Relaxed structures from a DFT study of B on C's site at the Si core of the Frank partial of vacancy type in SiC (P63mc)

They can include metastable forms and reference structures, such as a clean host or a free molecule. Learned potentials proposed many of the starting structures, and made any amorphous part.

The defect in the dipole's cell (BC359Si360, charge -1), relaxed in r2SCAN:
720
Lattice="15.9459 -19.0004 0.0069 16.0182 19.0004 0.1043 0 0 12.3107" pbc="T T T"
Si 19.474 -8.433 0.049
C 21.251 -8.997 0.052
C 14.194 -6.487 0.05
C 19.479 -6.546 0.072
Si 15.981 -5.929 0.069
Si 21.237 -5.863 0.075
C 16.028 -4.059 0.106
C 21.25 -3.998 0.095
C 10.709 -3.708 0.068
Si 17.793 -3.438 0.111
Si 12.548 -3.336 0.104
C 8.989 2.863 0.12
Si 21.25 3.988 0.147
C 10.689 5.602 0.117
Si 7.118 5.747 0.066
C 16.011 5.929 0.124
C 21.276 5.851 0.107
Si 12.458 6.375 0.12
Si 17.77 6.572 0.116
C 7.127 7.652 0.065
C 12.469 8.25 0.097
C 17.769 8.464 0.091
Si 10.659 8.684 0.087
Si 15.991 9.08 0.091
C 10.663 10.559 0.065
C 17.87 -1.565 0.151
C 12.69 -1.511 0.188
Si 10.98 -0.871 0.236
Si 16.132 -0.936 0.162
Si 21.368 -0.919 0.152
C 16.124 0.93 0.195
Si 14.39 1.55 0.209
Si 19.542 1.549 0.223
C 14.294 3.409 0.164
C 19.493 3.421 0.157
Si 10.734 3.745 0.155
Si 16.032 4.056 0.154
C 11.043 0.917 0.295
C 21.278 0.914 0.305
Si 9.223 1.024 0.398
Si 6.355 0.232 1.223
C 4.495 -0.356 1.344
C 25.262 0.456 1.345
C 7.999 -3.317 1.406
C 2.632 -2.9 1.443
Si 4.457 -2.305 1.417
Si 0.79 0.326 1.424
C 16.787 -16.749 1.468
C 18.619 -14.198 1.519
C 13.234 -14.033 1.5
Si 15.032 -13.486 1.512
Si 20.407 -13.517 1.548
C 15.042 -11.567 1.542
C 9.73 -11.097 1.518
Si 13.286 -10.821 1.536
C 7.945 -8.386 1.501
Si 11.513 -8.146 1.538
C 6.165 -5.673 1.476
Si 7.97 -5.223 1.462
C 30.903 -0.299 1.536
Si 27.197 0.531 1.471
C 6.35 2.286 1.479
Si 2.665 2.88 1.468
C 20.401 -11.588 1.574
Si 18.609 -10.994 1.562
C 18.597 -9.096 1.581
C 13.265 -8.929 1.555
C 23.923 -8.752 1.602
Si 16.83 -8.456 1.577
Si 22.119 -8.304 1.597
C 16.842 -6.567 1.604
C 22.113 -6.439 1.613
C 11.519 -6.264 1.556
Si 18.609 -5.936 1.614
Si 13.339 -5.832 1.592
Si 23.865 -5.704 1.599
C 18.642 -4.064 1.643
C 13.396 -3.983 1.639
C 23.816 -3.889 1.616
Si 20.396 -3.405 1.642
Si 9.817 -3.011 1.61
Si 25.486 -2.974 1.627
C 29.148 -2.921 1.579
Si 24.225 -1.115 1.56
C 27.368 2.528 1.562
Si 29.19 3.029 1.573
Si 8.038 3.308 1.632
Si 23.879 3.797 1.577
C 8.029 5.217 1.618
C 23.933 5.646 1.588
Si 25.754 6.003 1.601
Si 9.777 6.097 1.647
Si 20.415 6.508 1.643
C 9.797 7.978 1.629
Si 7.982 8.375 1.606
C 15.125 8.42 1.635
C 20.418 8.391 1.622
Si 23.994 8.724 1.608
Si 13.33 8.941 1.631
Si 18.655 9.078 1.625
C 13.323 10.835 1.607
C 18.642 10.977 1.606
Si 11.513 11.299 1.605
Si 22.202 11.416 1.602
Si 16.857 11.635 1.603
C 11.503 13.193 1.599
C 16.843 13.557 1.582
Si 13.21 14.098 1.577
Si 18.638 14.175 1.575
Si 14.983 16.757 1.561
Si 15.181 -3.418 1.65
C 15.276 -1.554 1.698
C 20.488 -1.543 1.684
Si 13.55 -0.916 1.725
Si 18.732 -0.938 1.694
Si 16.959 1.561 1.732
C 11.68 3.32 1.706
C 16.895 3.438 1.697
C 22.092 3.359 1.691
Si 13.41 3.989 1.697
Si 18.642 4.055 1.691
C 13.372 5.839 1.664
C 18.641 5.932 1.658
Si 15.126 6.536 1.659
C 9.95 -1.18 1.804
C 13.568 0.926 1.758
C 18.695 0.928 1.752
Si 11.828 1.506 1.808
Si 22.171 1.511 1.883
C 8.765 -0.068 2.046
C 7.282 -0.558 2.611
Si 24.481 1.27 2.827
Si 7.181 -2.509 2.9
Si 3.566 0.306 2.917
C 14.042 -16.689 3.003
Si 15.873 -16.097 3.012
C 15.914 -14.17 3.046
Si 12.382 -13.296 3.043
Si 8.847 -7.848 3.04
C 8.832 -5.949 3.018
Si 5.312 -4.947 3.007
C 5.348 -3.002 2.967
C 1.723 -0.323 2.953
C 28.063 -0.268 3.038
C 3.588 2.239 2.999
Si 5.404 2.909 3.026
Si 17.713 -13.555 3.062
C 17.717 -11.636 3.093
C 12.383 -11.382 3.07
Si 15.943 -10.968 3.087
Si 21.265 -10.884 3.122
Si 10.637 -10.568 3.06
C 15.935 -9.073 3.109
C 21.251 -8.997 3.13
C 10.6 -8.676 3.071
Si 14.178 -8.365 3.101
Si 19.473 -8.434 3.127
Si 24.799 -8.039 3.14
C 14.194 -6.488 3.128
C 24.8 -6.171 3.139
Si 15.981 -5.929 3.146
Si 10.661 -5.571 3.095
Si 26.527 -5.267 3.132
C 10.709 -3.708 3.145
Si 22.976 -3.314 3.141
Si 28.16 -2.344 3.094
C 23.13 -1.414 3.123
Si 29.961 0.354 3.069
C 24.699 3.092 3.094
Si 26.545 3.325 3.11
C 5.383 4.871 3.08
C 26.601 5.25 3.135
Si 7.118 5.747 3.144
Si 23.075 6.328 3.139
C 7.126 7.652 3.143
C 23.077 8.205 3.146
C 10.662 10.556 3.145
C 21.304 10.847 3.143
C 15.975 10.981 3.147
Si 14.173 11.555 3.14
Si 19.538 11.587 3.141
C 14.15 13.494 3.122
C 19.53 13.507 3.119
Si 15.929 14.19 3.118
C 15.919 16.119 3.1
Si 17.732 16.751 3.086
C 19.477 -6.547 3.151
Si 21.233 -5.864 3.153
C 16.027 -4.059 3.183
C 21.237 -3.999 3.18
Si 17.792 -3.438 3.188
Si 12.548 -3.336 3.182
C 26.497 -3.344 3.16
C 17.87 -1.564 3.228
Si 16.132 -0.935 3.239
Si 21.347 -0.912 3.235
C 8.989 2.863 3.197
C 14.294 3.409 3.241
C 19.491 3.423 3.235
Si 10.734 3.745 3.232
Si 21.249 3.989 3.225
Si 16.032 4.056 3.232
C 10.689 5.602 3.194
C 16.011 5.929 3.202
C 21.276 5.851 3.184
Si 12.458 6.375 3.197
Si 17.77 6.571 3.194
C 12.469 8.251 3.175
C 17.769 8.463 3.169
Si 10.659 8.681 3.165
Si 21.321 8.956 3.156
Si 15.991 9.079 3.168
C 12.69 -1.511 3.265
Si 10.98 -0.871 3.314
C 16.124 0.93 3.272
Si 14.389 1.55 3.286
Si 19.538 1.552 3.301
C 11.043 0.917 3.373
C 21.272 0.92 3.383
Si 9.223 1.024 3.476
Si 6.355 0.232 4.301
C 4.495 -0.356 4.422
C 25.256 0.458 4.422
C 16.783 -16.752 4.546
Si 7.97 -5.223 4.539
C 7.999 -3.317 4.484
C 2.634 -2.901 4.522
Si 4.459 -2.305 4.495
Si 0.788 0.323 4.501
Si 2.664 2.878 4.546
C 18.618 -14.2 4.597
C 13.233 -14.036 4.577
Si 15.031 -13.488 4.59
Si 20.406 -13.518 4.625
C 15.041 -11.569 4.62
C 9.73 -11.097 4.595
Si 18.608 -10.996 4.639
Si 13.285 -10.822 4.613
C 13.265 -8.929 4.632
C 7.945 -8.386 4.579
Si 11.513 -8.147 4.616
C 11.518 -6.265 4.634
C 6.166 -5.674 4.553
C 29.114 -2.935 4.645
Si 24.221 -1.109 4.615
C 30.894 -0.306 4.613
Si 27.185 0.526 4.552
C 6.35 2.285 4.557
C 27.365 2.522 4.639
Si 14.973 16.752 4.631
C 20.4 -11.589 4.652
C 18.597 -9.096 4.659
C 23.924 -8.749 4.679
Si 16.829 -8.456 4.655
Si 22.118 -8.305 4.674
C 16.841 -6.568 4.682
C 22.115 -6.438 4.689
Si 18.607 -5.936 4.692
Si 13.338 -5.832 4.669
Si 23.866 -5.709 4.677
C 18.637 -4.064 4.723
C 13.395 -3.983 4.716
C 23.836 -3.89 4.677
Si 15.18 -3.418 4.727
Si 20.387 -3.404 4.722
Si 9.817 -3.011 4.687
Si 25.497 -2.98 4.675
Si 29.186 3.025 4.651
Si 8.038 3.308 4.71
Si 23.879 3.797 4.654
C 8.029 5.216 4.696
C 23.933 5.646 4.666
C 13.372 5.84 4.741
C 18.641 5.932 4.736
Si 25.754 6.003 4.678
Si 9.777 6.096 4.725
Si 15.125 6.537 4.736
Si 20.415 6.508 4.721
C 9.796 7.977 4.707
Si 7.982 8.375 4.684
C 15.124 8.422 4.712
C 20.418 8.391 4.699
Si 23.994 8.724 4.686
Si 13.329 8.942 4.708
Si 18.655 9.078 4.703
C 13.32 10.839 4.685
C 18.642 10.976 4.684
Si 11.51 11.298 4.679
Si 22.202 11.416 4.679
Si 16.857 11.634 4.681
C 11.497 13.209 4.67
C 16.844 13.555 4.66
Si 13.217 14.086 4.657
Si 18.639 14.174 4.653
C 15.274 -1.554 4.776
C 20.478 -1.543 4.766
Si 13.549 -0.916 4.802
Si 18.725 -0.937 4.774
C 13.567 0.926 4.835
C 18.693 0.929 4.83
Si 16.958 1.562 4.811
C 11.68 3.32 4.783
C 16.895 3.439 4.774
C 22.092 3.36 4.769
Si 13.41 3.989 4.775
Si 18.641 4.056 4.769
C 9.95 -1.18 4.882
Si 11.828 1.506 4.886
Si 22.167 1.512 4.961
C 8.765 -0.069 5.124
C 7.283 -0.558 5.688
Si 24.478 1.271 5.909
C 5.349 -3.003 6.044
Si 7.181 -2.509 5.977
C 1.72 -0.324 6.03
Si 3.566 0.305 5.994
C 14.041 -16.691 6.081
Si 15.872 -16.099 6.09
C 15.913 -14.172 6.124
Si 17.712 -13.556 6.139
Si 12.381 -13.298 6.121
C 12.383 -11.382 6.148
Si 10.637 -10.569 6.138
C 10.6 -8.677 6.148
Si 8.847 -7.849 6.117
C 8.832 -5.949 6.096
Si 5.313 -4.947 6.085
C 28.059 -0.27 6.116
Si 29.958 0.353 6.149
C 3.587 2.238 6.076
Si 5.404 2.908 6.104
C 17.716 -11.637 6.171
Si 15.942 -10.969 6.164
Si 21.264 -10.884 6.199
C 15.934 -9.074 6.186
C 21.251 -8.997 6.207
Si 14.177 -8.366 6.179
Si 19.473 -8.434 6.204
Si 24.798 -8.039 6.218
C 14.193 -6.488 6.206
C 19.478 -6.547 6.227
C 24.798 -6.17 6.216
Si 15.979 -5.929 6.224
Si 21.235 -5.864 6.23
Si 10.661 -5.571 6.173
Si 26.523 -5.268 6.212
C 10.709 -3.708 6.223
Si 22.986 -3.317 6.214
C 26.49 -3.339 6.206
Si 28.158 -2.341 6.177
C 23.148 -1.42 6.187
C 24.698 3.092 6.172
Si 26.544 3.323 6.188
C 5.383 4.871 6.157
C 26.601 5.248 6.213
Si 7.118 5.747 6.222
Si 23.075 6.328 6.217
C 7.126 7.653 6.22
C 23.077 8.204 6.223
C 17.768 8.464 6.247
Si 10.659 8.681 6.242
Si 21.321 8.956 6.234
Si 15.991 9.079 6.247
C 10.662 10.56 6.221
C 21.305 10.847 6.221
C 15.975 10.981 6.224
Si 14.173 11.553 6.22
Si 19.538 11.587 6.219
C 14.15 13.492 6.2
C 19.531 13.507 6.196
Si 15.929 14.187 6.195
C 15.908 16.117 6.172
Si 17.729 16.75 6.161
C 16.024 -4.059 6.261
C 21.245 -3.999 6.25
Si 17.787 -3.437 6.266
Si 12.548 -3.336 6.26
C 17.864 -1.564 6.306
C 12.69 -1.511 6.343
Si 16.128 -0.935 6.317
Si 21.354 -0.915 6.307
C 16.123 0.93 6.35
C 8.989 2.863 6.275
C 14.293 3.409 6.319
C 19.492 3.422 6.313
Si 10.734 3.745 6.31
Si 21.249 3.989 6.303
Si 16.032 4.057 6.309
C 10.689 5.602 6.272
C 16.01 5.93 6.279
C 21.276 5.851 6.262
Si 12.458 6.375 6.275
Si 17.77 6.572 6.271
C 12.468 8.252 6.253
Si 10.98 -0.871 6.392
Si 14.388 1.55 6.364
Si 19.539 1.551 6.379
C 11.043 0.917 6.45
C 21.273 0.917 6.461
Si 9.223 1.024 6.553
Si 6.355 0.232 7.378
C 4.495 -0.356 7.498
C 25.255 0.458 7.501
C 16.783 -16.752 7.623
C 6.166 -5.674 7.631
Si 7.97 -5.223 7.617
C 7.999 -3.317 7.561
C 2.634 -2.901 7.596
Si 4.459 -2.305 7.571
Si 0.788 0.323 7.579
Si 27.185 0.526 7.635
C 6.35 2.285 7.634
Si 2.664 2.878 7.623
C 18.618 -14.2 7.674
C 13.233 -14.036 7.655
Si 15.031 -13.488 7.668
Si 20.406 -13.518 7.703
C 15.041 -11.569 7.698
C 20.4 -11.589 7.729
C 9.73 -11.097 7.673
Si 18.608 -10.996 7.717
Si 13.285 -10.822 7.691
C 18.597 -9.096 7.736
C 13.265 -8.929 7.71
Si 16.829 -8.456 7.732
C 7.945 -8.386 7.656
Si 11.513 -8.147 7.694
C 11.518 -6.265 7.712
Si 13.338 -5.832 7.747
Si 25.497 -2.98 7.742
C 29.114 -2.935 7.718
Si 24.221 -1.108 7.694
C 30.895 -0.306 7.69
C 27.365 2.522 7.717
Si 29.187 3.025 7.73
Si 23.878 3.797 7.733
C 23.933 5.646 7.744
C 11.497 13.209 7.741
C 16.844 13.555 7.737
Si 13.217 14.086 7.736
Si 18.639 14.174 7.73
Si 14.973 16.752 7.708
C 23.924 -8.749 7.756
Si 22.118 -8.304 7.751
C 16.841 -6.568 7.759
C 22.115 -6.438 7.765
Si 18.607 -5.936 7.769
Si 23.866 -5.709 7.758
C 18.636 -4.064 7.796
C 13.395 -3.983 7.794
C 23.837 -3.889 7.751
Si 15.18 -3.418 7.806
Si 20.387 -3.404 7.795
Si 9.817 -3.011 7.765
C 20.478 -1.543 7.836
Si 18.725 -0.937 7.848
Si 8.038 3.308 7.787
C 22.092 3.359 7.846
Si 18.641 4.056 7.847
C 8.029 5.216 7.773
C 13.372 5.84 7.819
C 18.641 5.932 7.814
Si 25.754 6.003 7.756
Si 9.777 6.096 7.802
Si 15.125 6.537 7.814
Si 20.415 6.508 7.799
C 9.796 7.977 7.783
Si 7.982 8.375 7.761
C 15.124 8.422 7.79
C 20.418 8.391 7.777
Si 23.994 8.724 7.763
Si 13.328 8.942 7.787
Si 18.655 9.078 7.781
C 13.32 10.839 7.764
C 18.642 10.976 7.761
Si 11.51 11.298 7.757
Si 22.202 11.416 7.757
Si 16.857 11.634 7.759
C 15.274 -1.554 7.855
Si 13.549 -0.916 7.881
C 13.567 0.926 7.913
C 18.692 0.929 7.907
Si 16.957 1.562 7.888
C 11.68 3.32 7.861
C 16.895 3.439 7.852
Si 13.41 3.989 7.853
C 9.95 -1.18 7.96
Si 11.828 1.506 7.964
Si 22.168 1.512 8.04
C 8.765 -0.069 8.201
C 7.282 -0.558 8.766
Si 24.482 1.27 8.993
C 5.348 -3.002 9.122
Si 7.181 -2.509 9.055
C 1.723 -0.323 9.107
Si 3.566 0.306 9.071
C 14.042 -16.689 9.159
Si 15.873 -16.097 9.168
C 15.914 -14.17 9.202
Si 17.713 -13.555 9.217
Si 12.382 -13.296 9.199
C 17.717 -11.636 9.249
C 12.383 -11.382 9.225
Si 15.943 -10.968 9.242
Si 10.637 -10.568 9.215
C 10.6 -8.676 9.226
Si 8.846 -7.848 9.195
C 8.832 -5.949 9.174
Si 5.312 -4.947 9.162
C 28.063 -0.268 9.194
Si 29.961 0.354 9.229
C 3.588 2.239 9.153
Si 5.404 2.909 9.181
C 5.383 4.871 9.235
C 15.918 16.119 9.245
Si 17.732 16.751 9.236
Si 21.265 -10.884 9.277
C 15.935 -9.073 9.264
C 21.251 -8.997 9.284
Si 14.178 -8.365 9.256
Si 19.473 -8.434 9.281
Si 24.799 -8.039 9.297
C 14.194 -6.488 9.283
C 19.477 -6.547 9.304
C 24.799 -6.171 9.293
Si 15.981 -5.929 9.302
Si 21.234 -5.864 9.308
Si 10.66 -5.571 9.251
Si 26.527 -5.267 9.293
C 16.027 -4.059 9.339
C 21.237 -3.999 9.321
C 10.709 -3.708 9.301
Si 17.792 -3.438 9.344
Si 12.548 -3.336 9.338
Si 22.976 -3.313 9.286
C 26.496 -3.344 9.252
Si 28.16 -2.344 9.259
C 23.13 -1.411 9.251
C 24.699 3.092 9.25
Si 26.545 3.325 9.267
C 26.601 5.25 9.29
C 10.689 5.602 9.35
Si 7.118 5.747 9.299
C 21.276 5.851 9.34
Si 23.075 6.328 9.295
Si 17.77 6.571 9.349
C 7.126 7.652 9.297
C 23.077 8.204 9.301
C 12.469 8.251 9.33
C 17.769 8.464 9.324
Si 10.659 8.681 9.32
Si 21.321 8.956 9.311
Si 15.991 9.079 9.325
C 10.662 10.556 9.296
C 21.304 10.847 9.299
C 15.975 10.981 9.302
Si 14.173 11.555 9.3
Si 19.538 11.587 9.296
C 14.15 13.495 9.278
C 19.53 13.507 9.274
Si 15.928 14.19 9.272
C 17.87 -1.564 9.385
C 12.69 -1.511 9.421
Si 16.132 -0.935 9.396
Si 21.348 -0.911 9.379
C 16.124 0.93 9.428
Si 14.389 1.55 9.442
C 8.989 2.863 9.352
C 14.294 3.409 9.397
C 19.491 3.423 9.39
Si 10.734 3.745 9.388
Si 21.249 3.988 9.381
Si 16.032 4.056 9.387
C 16.011 5.929 9.357
Si 12.458 6.375 9.353
Si 10.98 -0.871 9.47
C 11.043 0.917 9.528
C 21.27 0.919 9.538
Si 19.538 1.552 9.456
Si 9.223 1.024 9.631
Si 6.355 0.232 10.456
C 7.999 -3.317 10.639
Si 4.457 -2.305 10.649
C 4.495 -0.356 10.576
C 25.264 0.458 10.58
C 16.787 -16.749 10.7
C 13.234 -14.032 10.732
Si 15.032 -13.485 10.745
C 7.945 -8.386 10.734
C 6.165 -5.673 10.709
Si 7.97 -5.223 10.695
C 2.632 -2.9 10.675
Si 24.225 -1.115 10.749
Si 0.791 0.326 10.656
Si 27.198 0.532 10.716
C 6.35 2.286 10.712
Si 2.665 2.88 10.701
C 18.619 -14.198 10.752
Si 20.407 -13.517 10.78
C 15.042 -11.567 10.775
C 20.401 -11.588 10.807
C 9.73 -11.097 10.751
Si 18.609 -10.994 10.794
Si 13.286 -10.821 10.769
C 18.597 -9.096 10.814
C 13.265 -8.929 10.788
C 23.923 -8.752 10.833
Si 16.83 -8.456 10.81
Si 22.119 -8.304 10.829
Si 11.513 -8.146 10.771
C 16.842 -6.567 10.837
C 22.113 -6.439 10.842
C 11.519 -6.264 10.789
Si 18.61 -5.936 10.847
Si 13.339 -5.832 10.825
Si 23.865 -5.705 10.836
C 23.815 -3.89 10.813
Si 9.817 -3.011 10.843
Si 25.485 -2.973 10.792
C 29.147 -2.92 10.785
C 30.904 -0.299 10.768
C 27.368 2.528 10.794
Si 29.19 3.03 10.808
Si 23.879 3.797 10.811
C 23.933 5.646 10.821
Si 25.754 6.004 10.834
Si 7.982 8.375 10.838
Si 23.994 8.724 10.841
C 13.323 10.835 10.841
C 18.642 10.977 10.839
Si 11.513 11.299 10.832
Si 22.202 11.416 10.835
Si 16.857 11.635 10.837
C 11.504 13.192 10.811
C 16.843 13.557 10.815
Si 13.209 14.098 10.816
Si 18.638 14.175 10.808
Si 14.983 16.757 10.779
C 18.642 -4.063 10.876
C 13.396 -3.983 10.872
Si 15.181 -3.418 10.883
Si 20.396 -3.405 10.875
C 15.275 -1.554 10.932
C 20.489 -1.543 10.917
Si 18.732 -0.938 10.928
Si 8.038 3.308 10.865
C 11.68 3.319 10.939
C 16.895 3.438 10.93
C 22.093 3.359 10.924
Si 13.41 3.989 10.93
Si 18.642 4.055 10.925
C 8.029 5.217 10.851
C 13.372 5.839 10.897
C 18.641 5.932 10.892
Si 9.777 6.097 10.88
Si 15.126 6.536 10.892
Si 20.415 6.508 10.877
C 9.797 7.978 10.862
C 15.125 8.42 10.868
C 20.418 8.391 10.855
Si 13.33 8.941 10.865
Si 18.655 9.078 10.858
C 9.95 -1.18 11.037
Si 13.549 -0.916 10.958
C 13.568 0.926 10.991
C 18.695 0.928 10.986
Si 11.828 1.506 11.042
Si 16.959 1.561 10.966
Si 22.17 1.51 11.115
C 8.765 -0.068 11.279
C 7.282 -0.558 11.844
Si 7.18 -2.509 12.133
Si 3.566 0.307 12.149
Si 24.482 1.265 12.065
C 14.053 -16.676 12.236
Si 15.878 -16.09 12.245
Si 5.312 -4.946 12.24
C 5.347 -3.002 12.2
C 1.723 -0.322 12.185
C 3.588 2.239 12.232
C 15.917 -14.166 12.279
Si 17.715 -13.552 12.295
Si 12.382 -13.296 12.276
C 17.718 -11.634 12.326
C 12.383 -11.381 12.303
Si 15.943 -10.968 12.32
Si 10.637 -10.568 12.293
C 15.935 -9.072 12.342
C 10.6 -8.676 12.304
Si 14.178 -8.365 12.334
Si 8.846 -7.848 12.273
C 8.832 -5.949 12.251
Si 10.661 -5.571 12.328
Si 28.192 -2.295 12.331
C 23.164 -1.42 12.344
C 28.105 -0.223 12.271
Si 29.97 0.373 12.304
Si 5.405 2.909 12.259
C 24.699 3.09 12.328
Si 26.544 3.325 12.344
C 5.384 4.872 12.312
C 15.912 16.121 12.328
Si 17.729 16.752 12.316
Si 21.265 -10.884 12.355
Si 24.797 -8.038 12.374
C 24.792 -6.178 12.372
Si 26.521 -5.253 12.367
Si 23.002 -3.318 12.369
B 26.513 -3.287 12.362
C 26.601 5.25 12.368
Si 23.075 6.328 12.372
C 23.077 8.205 12.379
Si 21.321 8.956 12.389
C 21.304 10.847 12.376
C 15.975 10.982 12.38
Si 14.171 11.556 12.375
Si 19.537 11.588 12.374
C 14.147 13.496 12.355
C 19.53 13.508 12.352
Si 15.925 14.192 12.35
